Relaxed point defects in Li2TeCl6 (P321)

Each is one defect in a periodic cell, named by the atoms that it adds and removes. Nearby atoms may have rearranged, and its site needn't be the most stable one. Unless it was free, the lattice is the bulk crystal's, which may come from another functional.

One Te vacancy (Cl54Li18Te8), relaxed in r2SCAN+rVV10:
80
Lattice="-10.9643 0 0 5.4821 -9.4953 0 -16.4464 9.4953 17.5649" pbc="T T T"
Li -6.764 -0.448 0.31
Li -1.708 -3.408 0.539
Cl 3.727 -8.917 0.785
Cl -3.559 -8.98 0.859
Cl 0.288 -8.602 1.437
Cl 0.02 -2.338 1.415
Cl -1.941 -5.64 1.456
Cl 1.811 -5.4 1.475
Cl -5.43 -5.384 1.634
Cl -7.322 -2.356 1.633
Cl -3.702 -2.249 1.634
Li -9.431 -3.148 2.839
Te 0.064 -6.465 2.878
Te -5.507 -3.351 3.089
Li -3.644 -0.238 3.088
Li -3.637 -6.359 3.168
Cl -7.355 1.897 4.238
Cl -14.566 1.94 4.283
Cl -11.078 1.955 4.254
Cl -10.931 -4.445 4.363
Cl -12.723 -1.289 4.414
Cl -9.083 -1.097 4.425
Cl -7.413 -4.263 4.48
Cl -5.398 -1.154 4.496
Cl -3.684 -4.433 4.554
Te -10.942 -0.095 5.8
Li -7.312 -6.307 5.896
Li -1.909 -3.297 5.945
Li -7.186 -0.046 5.862
Cl -9.092 0.942 7.218
Cl -12.723 1.109 7.233
Cl -1.887 -5.44 7.264
Cl -9.164 -5.191 7.313
Cl -11.043 -2.172 7.266
Cl -5.33 1.062 7.299
Cl -5.466 -5.315 7.437
Cl -7.335 -2.116 7.422
Cl -3.626 -2.073 7.412
Te -16.425 3.158 8.718
Te -5.463 -3.148 8.844
Li -9.185 -3.03 8.81
Li -14.425 0.005 8.782
Li -9.188 3.046 8.759
Cl -18.299 2.128 10.137
Cl -14.596 2.095 10.141
Cl -16.427 5.321 10.126
Cl -20.13 5.205 10.249
Cl -16.298 -1.05 10.257
Cl -12.734 -1.101 10.335
Cl -9.095 -0.929 10.342
Cl -11.051 2.186 10.313
Cl -12.839 5.456 10.288
Li -18.159 0.059 11.706
Li -12.864 3.343 11.7
Li -18.26 6.309 11.674
Te -10.947 0.104 11.766
Cl -14.63 4.441 13.002
Cl -9.088 1.087 13.147
Cl -16.38 1.165 13.059
Cl -18.408 4.264 13.087
Cl -12.727 1.288 13.16
Cl -10.919 4.44 13.197
Cl -11.085 -1.957 13.303
Cl -14.579 -1.919 13.29
Cl -7.342 -1.91 13.3
Li -14.61 6.343 14.366
Li -14.628 0.265 14.469
Te -16.522 3.338 14.498
Li -20.341 3.181 14.746
Te -21.871 6.475 14.678
Cl -14.687 2.241 15.933
Cl -18.236 2.335 15.922
Cl -16.42 5.393 15.944
Cl -21.891 2.375 16.144
Cl -20.107 5.426 16.099
Cl -23.891 5.667 16.108
Cl -21.72 8.621 16.093
Cl -20.018 -0.443 16.672
Cl -18.223 8.91 16.733
Li -12.732 3.401 16.884
